Relaxed structures from a DFT study of interstitial O in a stack of monoclinic HfO2(010) between TiN(001) electrodes with 7.5 more O per nm²

They can include metastable forms and reference structures, such as a clean host or a free molecule. Learned potentials proposed many of the starting structures, and made any amorphous part.

A periodic cell (Hf56N60O129Ti60), relaxed in r2SCAN:
305
Lattice="10.59 0 0 3.6134 10.0883 0 0.1705 -0.6816 30.7804" pbc="T T T"
Ti 1.553 4.249 0.029
Ti 3.856 5.974 0.023
Ti 12.729 8.487 0.03
N 8.264 7.234 0.143
Ti 3.27 1.73 0.151
N 10.063 4.839 0.2
N 5.926 5.496 0.223
N 12.409 6.381 0.243
N 10.689 8.894 0.245
N 9.562 0.373 0.331
N 5.277 1.44 0.338
N 1.197 2.166 0.31
N 7.546 3.094 0.321
N 3.567 3.859 0.283
N 4.234 7.979 0.33
N 6.556 9.703 0.336
Ti 10.001 4.729 2.119
Ti 8.295 7.232 2.1
N 7.369 0.918 2.24
Ti 7.668 3.023 2.212
Ti 5.953 5.544 2.239
Ti 10.632 8.903 2.233
Ti 9.432 0.499 2.273
Ti 5.317 1.336 2.321
N 3.234 1.755 2.328
Ti 1.149 2.186 2.295
N 12.063 4.285 2.253
N 7.989 5.147 2.27
N 3.874 5.952 2.293
Ti 12.375 6.378 2.291
N 10.326 6.807 2.349
N 12.714 8.474 2.313
N 8.616 9.306 2.334
Ti 6.564 9.699 2.312
N 0.896 0.053 2.354
N 9.712 2.616 2.382
N 5.612 3.459 2.368
Ti 3.578 3.864 2.354
N 6.266 7.612 2.36
Ti 4.214 8.045 2.352
Ti 7.368 0.928 4.448
N 5.307 1.339 4.45
Ti 3.249 1.75 4.436
N 3.548 3.859 4.446
Ti 12.053 4.309 4.417
N 5.94 5.534 4.446
Ti 10.333 6.786 4.446
N 4.183 8.051 4.441
Ti 12.683 8.454 4.439
N 10.66 8.899 4.441
N 6.561 9.73 4.447
Ti 0.859 0.07 4.488
N 9.407 0.492 4.454
N 1.177 2.181 4.456
Ti 9.703 2.64 4.452
N 7.672 3.027 4.473
Ti 5.633 3.441 4.465
N 10.024 4.708 4.463
Ti 8.007 5.094 4.462
Ti 3.861 5.963 4.458
N 12.385 6.381 4.455
N 8.3 7.219 4.467
Ti 6.274 7.62 4.473
Ti 8.636 9.309 4.452
N 3.229 1.768 6.536
N 9.712 2.605 6.54
Ti 3.514 3.869 6.541
N 12.052 4.293 6.54
N 7.98 5.131 6.5
N 10.339 6.805 6.545
Ti 4.159 8.01 6.515
N 12.7 8.454 6.542
N 8.62 9.326 6.532
Ti 6.601 9.739 6.533
N 0.888 0.059 6.564
Ti 9.386 0.505 6.628
N 7.362 0.921 6.649
Ti 5.293 1.324 6.583
Ti 1.165 2.242 6.621
N 5.611 3.45 6.586
Ti 5.988 5.535 6.648
N 3.863 5.949 6.602
N 6.256 7.63 6.608
Ti 7.701 3.003 6.713
Ti 12.333 6.367 6.713
Ti 8.328 7.237 6.67
Ti 10.661 8.902 6.7
Ti 9.996 4.688 6.902
Ti 0.929 -0.102 8.567
N 9.449 0.263 8.589
N 5.18 1.412 8.568
N 1.287 2.123 8.631
N 3.547 3.894 8.568
N 5.904 5.556 8.618
N 4.183 8.021 8.631
N 10.639 8.942 8.65
N 6.547 9.737 8.604
N 7.561 3.001 8.688
N 9.547 5.252 8.744
N 12.47 6.386 8.678
N 8.229 7.518 8.681
Ti 5.523 3.396 8.825
Ti 3.931 6.007 8.809
O 10.428 4.114 8.882
Ti 6.265 7.704 8.925
Ti 7.45 0.904 9.106
Ti 3.207 1.734 9.2
Ti 12.722 8.364 9.284
Ti 8.482 9.652 9.418
Ti 1.806 4.14 9.464
Ti 9.923 7.155 9.538
Ti 7.894 4.669 9.815
Ti 10.309 1.852 9.971
O 0.809 0.404 10.477
O 6.352 0.436 10.534
O 5.571 3.379 10.626
O 8.632 1.163 10.712
O 2.734 2.995 10.694
O 3.709 0.699 10.761
O 3.877 5.863 10.805
O 11.341 7.851 10.834
O 6.089 7.998 10.819
O 11.936 5.19 11.014
O 6.818 5.585 11.049
O 13.653 8.374 10.998
O 8.739 8.455 10.959
O 9.288 6.12 11.076
O 8.555 3.7 11.184
O 10.806 2.778 11.375
Hf 4.813 9.122 11.927
Hf 5.124 4.796 11.984
Hf 10.293 4.681 12.114
Hf 12.883 6.759 12.083
Hf 10.302 9.198 12.066
Hf 7.619 7.038 12.218
Hf 3.103 1.885 12.356
Hf 8.406 2.077 12.508
O 1.554 0.739 13.014
O 6.881 0.85 13.108
O 4.515 3.242 13.264
O 11.409 5.871 13.347
O 6.123 5.954 13.319
O 3.509 5.663 13.421
O 3.729 8.21 13.428
O 6.392 8.416 13.412
O 11.695 8.355 13.421
O 1.943 3.174 13.55
O 9.054 8.291 13.464
O 9.509 0.787 13.633
O 7.157 3.308 13.578
O 9.782 3.31 13.611
O 8.756 5.74 13.559
O 4.2 0.786 13.695
Hf 11.124 1.913 14.441
Hf 5.766 1.969 14.461
Hf 4.975 7.007 14.558
Hf 10.263 6.981 14.574
Hf 3.117 4.188 14.897
Hf 12.935 9.233 14.889
Hf 7.637 9.258 14.916
Hf 8.406 4.211 15
O 0.452 0.202 15.582
O 5.733 0.241 15.619
O 4.775 5.297 15.667
O 10.055 5.321 15.752
O 1.693 2.819 16.023
O 4.341 2.824 15.964
O 6.984 2.837 16.043
O 3.529 7.863 16.044
O 6.191 7.897 15.984
O 11.493 7.893 15.985
O 9.65 2.816 16.074
O 8.829 7.875 16.056
O 8.38 0.247 16.345
O 2.151 5.315 16.282
O 7.424 5.35 16.342
O 3.073 0.249 16.364
Hf 5.769 4.235 17.08
Hf 11.074 4.199 17.088
Hf 4.962 9.272 17.084
Hf 10.267 9.28 17.076
Hf 3.086 1.959 17.496
Hf 8.386 1.952 17.518
Hf 7.556 7.016 17.533
Hf 12.846 6.988 17.513
O 1.371 0.901 18.186
O 6.674 0.89 18.205
O 5.847 5.942 18.232
O 11.163 5.922 18.236
O 4.51 3.339 18.523
O 1.872 3.345 18.631
O 9.81 3.344 18.573
O 7.16 3.353 18.637
O 3.691 8.385 18.561
O 6.34 8.401 18.619
O 8.993 8.396 18.564
O 11.642 8.384 18.618
O 3.207 5.923 18.946
O 4.014 0.9 18.977
O 9.315 0.886 18.982
O 8.498 5.933 18.958
Hf 5.734 1.96 19.659
Hf 11.029 1.952 19.666
Hf 4.905 7.007 19.666
Hf 10.207 7.002 19.661
Hf 3.138 4.22 20.096
Hf 8.434 4.217 20.101
Hf 7.614 9.27 20.095
Hf 12.904 9.258 20.1
O 0.426 0.226 20.776
O 5.715 0.243 20.785
O 4.84 5.298 20.812
O 10.135 5.297 20.816
O 1.708 2.827 21.14
O 6.999 2.832 21.146
O 6.179 7.871 21.129
O 11.473 7.867 21.138
O 4.355 2.832 21.183
O 9.65 2.821 21.19
O 3.534 7.88 21.231
O 8.83 7.885 21.211
O 2.193 5.29 21.53
O 7.48 5.296 21.534
O 3.062 0.231 21.563
O 8.357 0.23 21.563
Hf 5.791 4.227 22.24
Hf 11.08 4.212 22.232
Hf 4.963 9.259 22.261
Hf 10.255 9.265 22.259
Hf 3.088 1.945 22.667
Hf 8.376 1.942 22.679
Hf 7.566 7.018 22.674
Hf 12.859 7 22.686
O 1.366 0.882 23.384
O 6.657 0.88 23.407
O 5.913 5.893 23.48
O 11.214 5.875 23.459
O 4.512 3.348 23.689
O 9.802 3.347 23.679
O 6.359 8.399 23.737
O 9.002 8.397 23.744
O 1.852 3.318 23.765
O 7.138 3.319 23.771
O 3.708 8.397 23.785
O 11.648 8.381 23.765
O 8.602 5.918 24.019
O 4.012 0.91 24.145
O 9.292 0.885 24.143
O 3.293 5.923 24.054
Hf 10.993 1.956 24.83
Hf 10.237 6.999 24.822
Hf 5.699 1.966 24.859
Hf 4.94 7.028 24.85
Hf 3.074 4.227 25.168
Hf 8.348 4.263 25.169
Hf 7.566 9.295 25.302
Hf 12.88 9.265 25.321
O 5.581 0.316 26.116
O 10.854 0.333 26.055
O 9.549 2.947 26.224
O 6.173 7.993 26.218
O 1.634 2.798 26.334
O 6.904 2.88 26.332
O 4.312 3.008 26.278
O 9.83 5.493 26.265
O 4.507 5.55 26.29
O 8.852 7.938 26.297
O 11.526 7.871 26.262
O 7.2 5.346 26.395
O 12.471 5.252 26.39
O 3.573 7.971 26.453
O 8.163 0.284 26.685
O 2.901 0.381 26.652
Hf 10.274 9.114 27.336
Hf 5.018 9.283 27.351
Hf 10.987 4.156 27.519
Hf 5.708 4.406 27.582
Hf 8.308 2.075 27.67
Hf 2.799 6.471 27.715
Hf 8.288 6.513 27.731
Hf 3.164 2.119 27.786
O 10.019 2.626 28.613
O 11.65 5.707 28.635
O 4.919 2.81 28.711
O 6.586 5.922 28.703
O 9.935 7.488 28.741
O 9.227 5.047 28.842
O 0.596 0.285 28.932
O 1.915 3.294 28.902
O 7.249 3.41 28.904
O 4.025 5.353 28.884
O 7.653 8.137 28.89
O 12.976 7.933 29.032
O 5.229 8.166 29.039
O 6.293 -0.164 29.112
O 3.265 0.746 29.183
O 8.502 0.795 29.232
Ti 10.225 1.385 30.018
Ti 10.559 6.127 30.127
Ti 6.403 7.056 30.244
Ti 8.855 8.603 30.209
Ti 8.189 4.354 30.411
Ti 5.743 2.834 30.459
Ti 4.791 9.266 30.547
Ti 7.443 0.303 30.69

A periodic cell (Hf56N60O129Ti60), relaxed in r2SCAN:
305
Lattice="10.59 0 0 3.6134 10.0883 0 0.1705 -0.6816 30.7804" pbc="T T T"
Ti 1.589 4.255 0.021
Ti 3.907 5.983 0.044
Ti 12.774 8.501 0.033
N 8.305 7.249 0.149
Ti 3.309 1.746 0.159
N 10.113 4.851 0.212
N 5.968 5.505 0.235
N 9.606 0.381 0.33
N 5.321 1.451 0.345
N 1.239 2.184 0.315
N 7.592 3.11 0.324
N 3.603 3.87 0.291
N 12.45 6.392 0.26
N 4.279 7.994 0.337
N 10.723 8.906 0.251
N 6.601 9.713 0.342
Ti 10.046 4.74 2.133
Ti 8.339 7.241 2.092
N 7.412 0.932 2.244
Ti 7.716 3.036 2.218
Ti 9.473 0.514 2.283
Ti 5.362 1.36 2.322
N 3.285 1.76 2.341
Ti 1.196 2.186 2.312
N 12.114 4.3 2.269
N 8.038 5.16 2.279
Ti 5.994 5.555 2.282
N 3.916 5.969 2.302
Ti 12.428 6.399 2.296
N 12.76 8.486 2.316
Ti 10.684 8.917 2.252
Ti 6.617 9.696 2.313
N 0.948 0.065 2.359
N 9.758 2.629 2.378
N 5.654 3.463 2.375
Ti 3.626 3.879 2.359
N 10.371 6.824 2.37
N 6.315 7.632 2.38
Ti 4.261 8.059 2.362
N 8.658 9.317 2.353
Ti 3.301 1.767 4.45
Ti 9.755 2.642 4.449
Ti 12.102 4.304 4.427
Ti 0.927 0.092 4.481
N 9.457 0.511 4.454
Ti 7.4 0.937 4.453
N 5.351 1.349 4.466
N 1.228 2.196 4.452
N 7.716 3.046 4.468
Ti 5.679 3.469 4.477
N 3.596 3.874 4.455
N 10.075 4.718 4.455
Ti 8.048 5.141 4.468
N 5.987 5.549 4.459
Ti 3.911 5.973 4.465
N 12.43 6.401 4.46
Ti 10.367 6.805 4.455
N 8.35 7.223 4.475
Ti 6.331 7.625 4.505
N 4.239 8.072 4.472
Ti 12.746 8.49 4.45
N 10.705 8.91 4.486
Ti 8.664 9.298 4.467
N 6.604 9.745 4.479
Ti 3.554 3.888 6.547
N 12.113 4.318 6.549
N 8.05 5.118 6.521
N 12.776 8.49 6.515
N 8.651 9.334 6.501
N 0.945 0.092 6.588
Ti 9.437 0.53 6.618
N 7.394 0.966 6.604
Ti 5.349 1.354 6.633
N 3.282 1.782 6.57
Ti 1.226 2.229 6.59
N 9.77 2.633 6.562
N 5.653 3.46 6.603
Ti 5.977 5.55 6.597
N 3.901 5.981 6.627
N 10.392 6.787 6.606
Ti 4.2 8.084 6.574
Ti 6.664 9.734 6.638
Ti 7.749 3.046 6.664
Ti 12.419 6.416 6.668
N 6.318 7.637 6.678
Ti 10.674 8.911 6.684
Ti 10.103 4.691 6.772
Ti 8.382 7.142 6.865
N 9.557 0.54 8.576
N 5.248 1.45 8.599
N 1.26 2.221 8.61
N 3.54 3.933 8.597
N 11.17 9.192 8.579
N 6.621 9.738 8.63
N 7.699 3.085 8.682
N 5.912 5.537 8.682
N 12.447 6.499 8.688
N 8.252 6.814 8.746
N 4.226 8.067 8.652
O 9.946 8.507 8.719
Ti 0.945 0.167 8.782
N 10.146 4.642 8.803
Ti 5.589 3.458 8.861
Ti 3.901 5.923 8.878
Ti 6.2 7.623 8.93
Ti 7.487 1.038 9.121
Ti 3.228 1.945 9.187
Ti 12.893 8.393 9.307
Ti 10.342 6.619 9.434
Ti 9.768 2.634 9.507
Ti 1.606 4.099 9.472
Ti 7.905 5.013 9.615
Ti 8.354 9.823 9.697
O 6.43 0.331 10.499
O 1.091 0.371 10.544
O 8.648 1.317 10.625
O 5.554 3.317 10.648
O 2.769 3.092 10.715
O 3.771 0.87 10.798
O 3.871 5.871 10.826
O 11.315 7.834 10.777
O 6.029 7.9 10.826
O 10.929 3.051 10.865
O 11.865 5.359 10.938
O 8.632 3.719 11.021
O 9.301 6.158 10.973
O 6.861 5.493 11.099
O 13.647 8.428 11.059
O 8.49 8.594 11.134
Hf 10.268 4.665 12.024
Hf 5.109 4.756 11.984
Hf 4.817 9.1 11.96
Hf 10.239 9.119 12.044
Hf 12.836 6.805 12.133
Hf 7.564 7.033 12.223
Hf 2.979 1.929 12.381
Hf 8.31 2.083 12.431
O 6.797 0.822 13.04
O 1.479 0.744 13.083
O 4.426 3.238 13.279
O 6.063 5.945 13.322
O 11.361 5.857 13.322
O 3.45 5.656 13.432
O 11.657 8.324 13.395
O 6.345 8.402 13.409
O 1.817 3.218 13.526
O 7.074 3.309 13.51
O 9.734 3.257 13.466
O 8.721 5.705 13.502
O 3.67 8.201 13.467
O 9.016 8.245 13.511
O 9.392 0.792 13.631
O 4.108 0.788 13.693
Hf 5.703 1.936 14.423
Hf 11.026 1.905 14.451
Hf 10.225 6.94 14.569
Hf 4.911 6.981 14.571
Hf 3.055 4.175 14.89
Hf 8.349 4.197 14.94
Hf 7.59 9.245 14.909
Hf 12.88 9.227 14.878
O 0.372 0.196 15.595
O 5.686 0.224 15.594
O 4.706 5.278 15.676
O 9.993 5.282 15.723
O 1.643 2.803 16.009
O 4.29 2.805 15.955
O 6.936 2.818 15.994
O 9.591 2.801 16.013
O 6.142 7.883 15.975
O 11.445 7.88 15.967
O 3.48 7.852 16.056
O 8.784 7.857 16.067
O 8.32 0.23 16.341
O 7.376 5.327 16.297
O 12.679 5.309 16.267
O 3.023 0.23 16.363
Hf 5.725 4.206 17.059
Hf 11.026 4.186 17.074
Hf 4.912 9.259 17.078
Hf 10.214 9.261 17.064
Hf 3.041 1.943 17.487
Hf 8.335 1.935 17.493
Hf 7.509 6.992 17.518
Hf 12.8 6.977 17.508
O 1.325 0.888 18.179
O 6.62 0.883 18.183
O 5.803 5.917 18.214
O 11.109 5.909 18.216
O 4.467 3.324 18.513
O 9.763 3.323 18.539
O 1.826 3.335 18.619
O 7.118 3.337 18.614
O 3.649 8.374 18.563
O 6.297 8.379 18.609
O 8.947 8.382 18.563
O 11.595 8.371 18.605
O 3.162 5.91 18.938
O 8.456 5.915 18.942
O 3.967 0.887 18.972
O 9.265 0.876 18.969
Hf 5.692 1.946 19.65
Hf 10.984 1.94 19.655
Hf 4.867 6.99 19.655
Hf 10.164 6.991 19.653
Hf 3.099 4.204 20.085
Hf 8.392 4.203 20.086
Hf 12.865 9.246 20.09
Hf 7.574 9.253 20.085
O 0.386 0.218 20.767
O 5.679 0.229 20.772
O 4.804 5.283 20.801
O 10.099 5.28 20.798
O 1.67 2.815 21.13
O 6.961 2.821 21.132
O 6.143 7.858 21.119
O 11.438 7.857 21.125
O 4.318 2.819 21.176
O 9.611 2.811 21.176
O 3.5 7.869 21.224
O 8.795 7.871 21.205
O 7.448 5.284 21.524
O 12.75 5.278 21.523
O 3.029 0.218 21.558
O 8.323 0.22 21.557
Hf 5.757 4.216 22.231
Hf 11.048 4.204 22.222
Hf 4.929 9.25 22.251
Hf 10.221 9.257 22.25
Hf 3.056 1.933 22.663
Hf 8.345 1.932 22.673
Hf 7.534 7.005 22.67
Hf 12.829 6.989 22.68
O 1.333 0.874 23.377
O 6.624 0.874 23.398
O 11.18 5.868 23.448
O 5.881 5.884 23.471
O 4.486 3.339 23.683
O 9.774 3.337 23.671
O 6.329 8.39 23.729
O 8.971 8.39 23.738
O 1.825 3.311 23.76
O 7.112 3.313 23.765
O 3.677 8.39 23.779
O 11.619 8.374 23.752
O 8.57 5.911 24.019
O 3.981 0.905 24.147
O 9.261 0.882 24.14
O 3.262 5.915 24.053
Hf 10.97 1.953 24.828
Hf 4.912 7.023 24.843
Hf 10.209 6.996 24.814
Hf 5.677 1.963 24.859
Hf 3.053 4.215 25.166
Hf 8.327 4.251 25.167
Hf 7.54 9.287 25.299
Hf 12.854 9.258 25.312
O 10.829 0.327 26.048
O 5.557 0.312 26.112
O 9.539 2.945 26.224
O 11.496 7.876 26.244
O 6.143 7.991 26.208
O 1.622 2.793 26.331
O 6.897 2.871 26.33
O 4.3 3.001 26.275
O 4.496 5.543 26.29
O 9.823 5.487 26.263
O 8.83 7.931 26.295
O 7.2 5.343 26.403
O 12.467 5.251 26.396
O 3.548 7.962 26.447
O 8.148 0.281 26.69
O 2.882 0.369 26.664
Hf 10.256 9.114 27.329
Hf 4.989 9.278 27.347
Hf 10.983 4.16 27.52
Hf 5.706 4.414 27.591
Hf 8.308 2.071 27.676
Hf 2.815 6.453 27.725
Hf 8.301 6.504 27.739
Hf 3.171 2.108 27.788
O 10.026 2.63 28.611
O 11.668 5.699 28.647
O 4.93 2.813 28.707
O 6.598 5.929 28.708
O 9.957 7.489 28.74
O 0.635 0.314 28.935
O 1.932 3.293 28.904
O 7.256 3.413 28.91
O 9.244 5.047 28.854
O 4.051 5.355 28.894
O 7.68 8.136 28.895
O 13.011 7.927 29.033
O 5.258 8.187 29.042
O 6.32 -0.158 29.111
O 3.318 0.752 29.196
O 8.533 0.795 29.237
Ti 10.249 1.403 30.03
Ti 10.586 6.139 30.135
Ti 6.433 7.073 30.246
Ti 8.885 8.613 30.212
Ti 8.205 4.353 30.426
Ti 5.777 2.843 30.456
Ti 4.832 9.292 30.55
Ti 7.477 0.3 30.696

A periodic cell (Hf56N60O129Ti60), relaxed in r2SCAN:
305
Lattice="10.59 0 0 3.6134 10.0883 0 0.1705 -0.6816 30.7804" pbc="T T T"
Ti 1.547 4.261 0.024
Ti 3.849 5.984 0.021
Ti 12.725 8.496 0.027
Ti 3.263 1.742 0.149
N 8.257 7.243 0.148
N 10.057 4.851 0.196
N 5.918 5.508 0.223
N 12.402 6.388 0.242
N 10.681 8.904 0.244
N 9.56 0.379 0.326
N 5.27 1.452 0.337
N 1.191 2.176 0.306
N 7.536 3.102 0.321
N 3.558 3.869 0.282
N 4.226 7.989 0.329
N 6.549 9.711 0.334
Ti 9.995 4.734 2.115
Ti 8.286 7.241 2.118
N 7.362 0.925 2.238
Ti 7.661 3.039 2.215
Ti 5.95 5.556 2.238
Ti 10.623 8.91 2.224
Ti 9.42 0.506 2.272
Ti 5.31 1.342 2.32
N 3.227 1.766 2.328
Ti 1.138 2.195 2.288
N 12.058 4.294 2.251
N 7.981 5.155 2.269
N 3.87 5.96 2.295
Ti 12.363 6.392 2.291
N 10.321 6.819 2.348
N 12.704 8.485 2.313
N 8.607 9.318 2.335
Ti 6.556 9.707 2.306
N 0.889 0.066 2.355
N 9.706 2.623 2.375
N 5.603 3.472 2.368
Ti 3.577 3.878 2.353
N 6.257 7.625 2.361
Ti 4.211 8.05 2.356
Ti 7.358 0.935 4.445
N 5.297 1.352 4.448
Ti 3.237 1.756 4.437
Ti 9.7 2.659 4.45
N 3.54 3.871 4.444
Ti 12.042 4.328 4.418
N 10.018 4.718 4.435
Ti 10.337 6.781 4.446
Ti 12.681 8.463 4.439
N 10.652 8.909 4.439
Ti 0.851 0.076 4.477
N 9.402 0.501 4.45
N 1.17 2.193 4.451
N 7.666 3.033 4.467
Ti 5.626 3.449 4.468
Ti 8.007 5.099 4.463
N 5.934 5.547 4.45
Ti 3.853 5.979 4.459
N 12.382 6.389 4.459
N 8.292 7.23 4.476
Ti 6.249 7.645 4.482
N 4.17 8.067 4.451
Ti 8.627 9.332 4.453
N 6.547 9.746 4.453
N 3.212 1.786 6.541
N 9.706 2.611 6.53
Ti 3.512 3.882 6.54
N 12.049 4.305 6.532
N 7.982 5.137 6.507
Ti 4.157 8.039 6.529
N 8.603 9.337 6.525
N 0.87 0.086 6.577
Ti 9.376 0.504 6.626
N 7.347 0.92 6.631
Ti 5.282 1.319 6.571
Ti 1.149 2.253 6.631
N 5.607 3.462 6.586
N 3.866 5.965 6.605
N 10.329 6.809 6.551
Ti 8.322 7.25 6.585
N 6.245 7.649 6.62
N 12.688 8.469 6.563
Ti 6.568 9.764 6.558
Ti 7.698 3.007 6.658
Ti 5.989 5.554 6.651
Ti 12.333 6.381 6.705
Ti 10.648 8.906 6.714
Ti 9.994 4.704 6.977
N 9.42 0.313 8.591
N 5.155 1.425 8.567
N 1.243 2.167 8.637
N 3.551 3.91 8.562
N 5.942 5.57 8.631
N 4.178 8.05 8.645
N 10.605 8.936 8.647
N 6.517 9.765 8.601
Ti 0.874 -0.002 8.695
N 7.595 2.951 8.678
N 12.478 6.379 8.683
O 8.218 7.595 8.654
Ti 5.509 3.396 8.793
N 9.519 5.307 8.842
Ti 3.946 5.992 8.835
N 10.364 4.189 8.905
Ti 6.184 7.747 8.918
Ti 7.451 0.9 9.11
Ti 3.173 1.793 9.205
Ti 12.73 8.349 9.267
Ti 1.763 4.211 9.448
Ti 8.443 9.716 9.422
Ti 9.897 7.191 9.622
Ti 7.855 4.617 9.74
Ti 10.08 2.256 9.833
O 0.831 0.401 10.484
O 6.335 0.439 10.539
O 5.629 3.381 10.598
O 8.616 1.18 10.698
O 2.771 3.016 10.683
O 3.711 0.706 10.755
O 3.915 5.864 10.802
O 11.34 7.873 10.813
O 6.089 7.969 10.807
O 8.73 8.437 10.902
O 11.98 5.22 11.041
O 13.646 8.357 10.995
O 8.672 3.649 11.091
O 6.89 5.526 11.071
O 9.366 6.184 11.183
O 10.899 2.779 11.295
Hf 4.799 9.134 11.897
Hf 5.146 4.77 11.968
Hf 10.345 4.663 12.11
Hf 12.891 6.778 12.118
Hf 10.282 9.196 12.064
Hf 7.618 7.017 12.234
Hf 3.056 1.891 12.341
Hf 8.397 2.058 12.493
O 1.538 0.727 13.043
O 6.872 0.837 13.107
O 4.494 3.236 13.244
O 6.113 5.949 13.306
O 3.508 5.665 13.421
O 11.417 5.86 13.378
O 3.71 8.213 13.423
O 9.036 8.29 13.444
O 11.681 8.348 13.401
O 6.383 8.406 13.405
O 1.914 3.184 13.54
O 7.146 3.308 13.539
O 9.487 0.782 13.636
O 9.778 3.294 13.576
O 8.735 5.736 13.585
O 4.182 0.789 13.675
Hf 11.107 1.904 14.445
Hf 5.746 1.967 14.441
Hf 4.964 7.009 14.543
Hf 10.24 6.97 14.571
Hf 3.102 4.192 14.888
Hf 12.92 9.226 14.885
Hf 7.615 9.265 14.903
Hf 8.394 4.202 14.986
O 0.424 0.197 15.59
O 5.714 0.242 15.605
O 4.766 5.295 15.655
O 10.039 5.313 15.753
O 1.68 2.815 16.017
O 4.325 2.823 15.951
O 6.969 2.834 16.02
O 3.514 7.855 16.037
O 6.175 7.896 15.977
O 8.81 7.876 16.042
O 11.476 7.889 15.974
O 9.637 2.808 16.058
O 8.36 0.242 16.338
O 2.141 5.31 16.28
O 7.414 5.34 16.333
O 3.053 0.25 16.353
Hf 5.756 4.231 17.066
Hf 11.062 4.194 17.084
Hf 4.947 9.267 17.081
Hf 10.248 9.279 17.063
Hf 8.371 1.947 17.508
Hf 3.072 1.958 17.488
Hf 7.541 7.012 17.521
Hf 12.832 6.985 17.507
O 1.36 0.897 18.182
O 6.657 0.889 18.193
O 5.832 5.939 18.22
O 11.149 5.919 18.23
O 4.497 3.337 18.513
O 1.859 3.342 18.626
O 7.147 3.349 18.625
O 9.796 3.34 18.562
O 3.676 8.382 18.555
O 6.327 8.397 18.612
O 8.977 8.393 18.553
O 11.626 8.383 18.609
O 3.193 5.922 18.942
O 8.483 5.931 18.949
O 4 0.898 18.968
O 9.3 0.884 18.973
Hf 11.015 1.949 19.66
Hf 5.72 1.959 19.651
Hf 4.892 7.003 19.659
Hf 10.192 7.001 19.653
Hf 3.124 4.218 20.09
Hf 8.419 4.216 20.092
Hf 7.6 9.268 20.088
Hf 12.889 9.256 20.094
O 0.411 0.225 20.77
O 5.702 0.241 20.775
O 4.828 5.295 20.804
O 10.122 5.295 20.807
O 1.693 2.826 21.134
O 6.985 2.831 21.137
O 6.165 7.87 21.122
O 11.459 7.867 21.131
O 4.341 2.83 21.175
O 9.635 2.82 21.182
O 3.52 7.879 21.225
O 8.816 7.885 21.203
O 7.468 5.295 21.527
O 12.771 5.289 21.525
O 3.049 0.23 21.556
O 8.343 0.229 21.557
Hf 5.778 4.226 22.234
Hf 11.066 4.213 22.225
Hf 4.949 9.258 22.255
Hf 10.241 9.265 22.252
Hf 3.074 1.944 22.661
Hf 8.363 1.942 22.673
Hf 7.553 7.017 22.668
Hf 12.846 7 22.681
O 1.352 0.883 23.378
O 6.642 0.882 23.4
O 5.899 5.893 23.473
O 11.199 5.876 23.452
O 4.499 3.349 23.683
O 9.788 3.347 23.673
O 6.346 8.399 23.73
O 8.989 8.397 23.737
O 1.839 3.318 23.759
O 7.125 3.319 23.765
O 3.694 8.397 23.779
O 11.635 8.382 23.759
O 3.279 5.923 24.05
O 8.588 5.919 24.015
O 3.999 0.911 24.141
O 9.277 0.886 24.138
Hf 10.98 1.958 24.825
Hf 4.926 7.029 24.844
Hf 10.223 7.001 24.817
Hf 5.687 1.967 24.854
Hf 3.061 4.227 25.164
Hf 8.335 4.264 25.165
Hf 7.553 9.296 25.297
Hf 12.866 9.267 25.316
O 10.842 0.333 26.048
O 5.569 0.318 26.111
O 9.537 2.949 26.219
O 6.159 7.994 26.212
O 1.622 2.8 26.329
O 6.892 2.882 26.328
O 4.3 3.008 26.273
O 9.818 5.494 26.261
O 4.495 5.551 26.285
O 8.839 7.94 26.293
O 11.512 7.874 26.256
O 7.19 5.349 26.392
O 12.46 5.255 26.387
O 3.559 7.972 26.447
O 8.152 0.287 26.683
O 2.889 0.381 26.65
Hf 10.262 9.117 27.333
Hf 5.005 9.284 27.346
Hf 10.976 4.16 27.516
Hf 5.697 4.411 27.579
Hf 8.296 2.079 27.668
Hf 2.788 6.474 27.713
Hf 8.278 6.517 27.729
Hf 3.154 2.121 27.782
O 10.009 2.632 28.609
O 11.64 5.71 28.633
O 4.908 2.816 28.708
O 6.577 5.926 28.701
O 9.926 7.493 28.739
O 9.216 5.053 28.841
O 0.591 0.293 28.926
O 1.907 3.299 28.897
O 7.238 3.416 28.903
O 4.017 5.36 28.883
O 7.644 8.14 28.889
O 12.967 7.937 29.029
O 5.222 8.171 29.035
O 6.284 -0.158 29.11
O 3.262 0.752 29.183
O 8.493 0.802 29.23
Ti 10.218 1.39 30.015
Ti 10.55 6.132 30.127
Ti 6.397 7.06 30.245
Ti 8.844 8.605 30.209
Ti 8.18 4.364 30.411
Ti 5.735 2.844 30.457
Ti 4.786 9.272 30.542
Ti 7.432 0.313 30.687
